Relaxed surfaces of SiZrAs (P4/nmm)

Miller indices refer to the conventional cell with roughly a = 3.6 Å, c = 8.1 Å. A slab's termination, or an adsorbate's site, needn't be the most stable one. Unless it was free, the lattice is the bulk crystal's, which may come from another functional.

A (001) slab (2 As, 2 Si and 2 Zr atoms), relaxed in RPBE:
6
Lattice="3.6413 0 0 0 3.6413 0 0 0 21.4758" pbc="T T F"
As 2.731 2.731 7.667
Zr 0.91 0.91 8.552
Si 2.731 0.91 10.738
Si 0.91 2.731 10.738
Zr 2.731 2.731 12.924
As 0.91 0.91 13.808

A (001) slab with H added as an adsorbate (4 As, 1 H, 4 Si and 4 Zr atoms), relaxed in RPBE with the first 8 atoms held:
13
Lattice="3.6413 3.6413 0 -3.6413 3.6413 0 0 0 21.4758" pbc="T T F"
As -0.91 2.731 6.417
As 2.731 2.731 6.417
Zr 0.91 0.91 7.302
Zr 0.91 4.552 7.302
Si -0.91 0.91 9.488
Si -2.731 2.731 9.488
Si 0.91 2.731 9.488
Si -0.91 4.552 9.488
Zr -0.91 2.731 11.683
Zr 2.731 2.731 11.683
As 0.91 4.552 12.635
As 0.91 0.91 12.682
H 0.91 0.91 14.212
